Relaxed structures from a DFT study of these cases:
- interstitial Cl in CuAl (C2/m)
- off-center Cl on Al's site in CuAl (C2/m)
- off-center Cl on Cu's site in CuAl (C2/m)

They can include metastable forms and reference structures, such as a clean host or a free molecule. Learned potentials proposed many of the starting structures, and made any amorphous part.

A periodic cell (Al120ClCu119), relaxed in r2SCAN:
240
Lattice="-8.0556 -12.1939 -5.623 -8.0556 12.1939 -5.623 15.8991 0 -5.6252" pbc="T T T"
Cu -2.42 -0.017 -15.608
Al -0.159 0.001 -14.278
Al 3.811 -4.069 -14.06
Al 3.811 0.004 -14.06
Al -2.153 2.027 -14.055
Al -2.144 -2.032 -14.041
Al -8.169 -0.005 -14.047
Al 1.796 -2.032 -13.846
Al -4.154 0.013 -13.778
Al 1.8 2.037 -13.846
Cu 5.692 -8.134 -12.596
Cu -0.281 -6.098 -12.595
Cu 5.695 -4.069 -12.601
Cu -0.28 -2.032 -12.585
Cu -6.284 0.01 -12.576
Cu 5.695 0.004 -12.601
Cu -0.281 2.034 -12.595
Cu 5.692 4.069 -12.596
Cu -0.288 6.083 -12.597
Cu 5.705 8.104 -12.619
Cu 4.051 -6.11 -12.538
Cu -1.911 -4.069 -12.503
Cu -7.951 -2.032 -12.505
Cu 4.048 -2.032 -12.538
Cu -1.911 0.004 -12.503
Cu -7.928 2.031 -12.531
Cu 4.051 2.045 -12.538
Cu -1.927 4.066 -12.521
Cu 4.034 6.177 -12.523
Al 6.391 -10.162 -11.272
Al 0.412 -8.131 -11.266
Al 6.388 -6.1 -11.266
Al 0.424 -4.069 -11.267
Al -5.576 -2.032 -11.262
Al 6.381 -2.032 -11.281
Al -11.583 0 -11.27
Al 0.424 0.005 -11.267
Al -5.578 2.039 -11.272
Al 6.388 2.036 -11.266
Al 0.412 4.067 -11.266
Al 6.391 6.098 -11.272
Al 0.362 8.124 -11.252
Cu 7.834 8.135 -11.25
Al 6.307 10.162 -11.338
Al 3.316 -8.147 -11.233
Cu 7.84 -8.133 -11.247
Al -2.678 -6.102 -11.223
Cu 1.863 -6.108 -11.249
Cu -4.126 -4.07 -11.228
Al 3.315 -4.07 -11.225
Cu -10.138 -2.032 -11.237
Al -2.674 -2.032 -11.209
Cu 1.866 -2.032 -11.248
Al -8.686 0.004 -11.213
Cu -4.126 0.005 -11.228
Al 3.315 0.005 -11.225
Cu -10.127 2.033 -11.246
Al -2.678 2.037 -11.223
Cu 1.863 2.043 -11.249
Cu -4.129 4.067 -11.246
Al 3.316 4.083 -11.233
Cu 7.84 4.069 -11.247
Al -2.685 6.099 -11.211
Cu 1.855 6.111 -11.242
Al 3.318 8.108 -11.038
Cu 5.652 -8.127 -9.958
Cu -0.334 -6.098 -9.963
Cu -6.336 -4.076 -9.965
Cu 5.652 -4.068 -9.959
Cu -12.328 -2.032 -9.961
Cu -0.325 -2.032 -9.967
Cu -6.336 0.011 -9.965
Cu 5.652 0.003 -9.959
Cu -12.32 2.033 -9.96
Cu -0.334 2.033 -9.963
Cu -6.33 4.067 -9.968
Cu 5.652 4.063 -9.958
Cu -0.34 6.093 -9.954
Cu 5.635 8.147 -9.985
Cu 4.009 -10.122 -9.855
Cu -1.983 -8.132 -9.895
Cu 4 -6.101 -9.901
Cu -1.969 -4.071 -9.898
Cu -7.989 -2.032 -9.899
Cu 4.005 -2.032 -9.898
Cu -13.97 0 -9.896
Cu -1.969 0.007 -9.898
Cu -7.984 2.04 -9.903
Cu 4 2.036 -9.901
Cu -1.983 4.067 -9.895
Cu 4.009 6.058 -9.855
Cu -2.001 8.123 -9.888
Cu 3.996 10.162 -9.764
Al 9.392 -2.032 -8.766
Al -4.077 -8.138 -8.659
Al 7.903 -8.128 -8.652
Al -10.068 -6.097 -8.652
Al -4.063 -4.082 -8.675
Al -10.074 -2.032 -8.652
Al 1.919 -2.032 -8.65
Al -4.063 0.018 -8.675
Al -10.068 2.033 -8.652
Al -4.077 4.074 -8.659
Al 7.903 4.064 -8.652
Al 7.897 8.128 -8.655
Al 1.912 -10.172 -8.646
Al 1.914 -6.098 -8.647
Al 7.876 -4.187 -8.647
Al 7.876 0.122 -8.647
Al 1.914 2.034 -8.647
Al -10.047 6.05 -8.637
Al 1.912 6.107 -8.646
Al -4.088 8.129 -8.645
Al -6.098 -6.114 -8.452
Al -6.065 -2.032 -8.506
Al -6.098 2.049 -8.452
Al 1.942 10.162 -8.5
Al -0.103 -8.129 -8.434
Al 5.853 -6.112 -8.416
Al -0.1 -4.067 -8.432
Al 5.899 -2.032 -8.448
Al -0.1 0.002 -8.432
Al 5.853 2.047 -8.416
Al -12.084 4.085 -8.436
Al -0.103 4.065 -8.434
Al -6.096 6.1 -8.435
Al 5.902 6.102 -8.432
Al -0.113 8.135 -8.424
Al -2.125 -10.165 -8.214
Al -8.109 -8.122 -8.217
Al 3.866 -8.134 -8.209
Al -2.114 -6.104 -8.22
Al 9.876 -6.093 -8.23
Al -8.118 -4.057 -8.231
Al 3.861 -4.065 -8.223
Al -2.108 -2.032 -8.245
Al -8.118 -0.007 -8.231
Al 3.861 0.001 -8.223
Al -2.114 2.039 -8.22
Al 9.876 2.028 -8.23
Al -8.109 4.057 -8.217
Al 3.866 4.07 -8.209
Al -2.125 6.1 -8.214
Al 9.856 6.092 -8.223
Al -8.11 8.124 -8.225
Al 3.902 8.116 -8.155
Al -2.151 10.162 -8.195
Cl 11.014 -2.032 -7.218
Cu -4.216 -10.163 -6.973
Cu 1.773 -8.126 -6.968
Cu -4.21 -6.119 -7.001
Cu -5.86 -4.092 -6.965
Cu 1.776 -4.068 -6.973
Cu -4.203 -2.032 -7.034
Cu -5.86 0.028 -6.965
Cu 1.776 0.003 -6.973
Cu 13.761 0.025 -6.996
Cu 7.768 2.046 -6.974
Cu -4.21 2.054 -7.001
Cu 1.773 4.061 -6.968
Cu -4.216 6.098 -6.973
Cu 1.772 8.119 -6.953
Cu -4.233 10.162 -6.964
Cu -5.858 -8.136 -6.91
Cu 0.128 -6.096 -6.902
Cu 6.09 -4.071 -6.909
Cu 0.142 -2.032 -6.914
Cu 7.726 -2.032 -6.936
Cu 6.09 0.006 -6.909
Cu 0.128 2.032 -6.902
Cu 12.09 1.952 -6.9
Cu -5.858 4.071 -6.91
Cu 6.128 4.063 -6.898
Cu 0.128 6.099 -6.908
Cu -5.867 8.129 -6.901
Al -6.595 -2.032 -5.814
Al -3.515 -8.137 -5.658
Al -3.514 -4.069 -5.743
Cu -2.049 -2.032 -5.667
Al -3.514 0.005 -5.743
Al -3.515 4.073 -5.658
Al -6.607 -10.163 -5.596
Al -0.62 -8.128 -5.603
Al -6.615 -6.109 -5.622
Cu -2.069 -6.089 -5.615
Al 2.471 -6.097 -5.646
Cu -8.059 -4.066 -5.643
Al -0.605 -4.059 -5.592
Cu 3.912 -4.065 -5.618
Al 2.46 -2.032 -5.64
Al 5.355 -2.032 -5.606
Cu -8.059 0.001 -5.643
Al -0.605 -0.005 -5.592
Cu 3.912 0 -5.618
Al 8.417 0.005 -5.629
Cu 15.889 -0.005 -5.627
Al -6.615 2.044 -5.622
Cu -2.069 2.024 -5.615
Al 2.471 2.032 -5.646
Al 5.371 2.031 -5.588
Cu 9.911 2.018 -5.619
Al -0.62 4.064 -5.603
Cu 3.926 4.062 -5.623
Al -6.607 6.099 -5.596
Cu -2.072 6.096 -5.623
Al 2.478 6.09 -5.649
Al -3.527 8.129 -5.647
Al -0.63 8.125 -5.59
Al -6.624 10.162 -5.594
Al 11.373 0.021 -5.415
Cu 9.828 -2.032 -5.285
Cu -4.259 -2.032 -4.478
Cu -4.264 -6.115 -4.385
Cu -4.264 2.05 -4.385
Cu -5.909 -8.131 -4.277
Cu 0.086 -6.103 -4.281
Cu -5.902 -4.088 -4.339
Cu 1.726 -4.066 -4.339
Cu 0.055 -2.032 -4.258
Cu 7.632 -2.032 -4.304
Cu -5.902 0.024 -4.339
Cu 1.726 0.002 -4.339
Cu 6.055 0.006 -4.265
Cu 0.086 2.038 -4.281
Cu 7.715 2.036 -4.331
Cu -5.909 4.066 -4.277
Cu 1.726 4.063 -4.345
Cu -4.265 6.096 -4.337
Cu 0.072 6.09 -4.28
Cu -5.915 8.129 -4.273
Al -2.047 -2.032 -2.972
Al 3.967 0 -3.022
Al -1.992 2.079 -3.014
Al -3.927 -4.086 -2.942
Al -3.927 0.021 -2.942
Al 1.944 -2.032 -2.808
Al 1.96 2.03 -2.812
Al -4.028 4.044 -2.813
Al -0.055 0.005 -2.602
Cu 2.189 0.001 -1.278
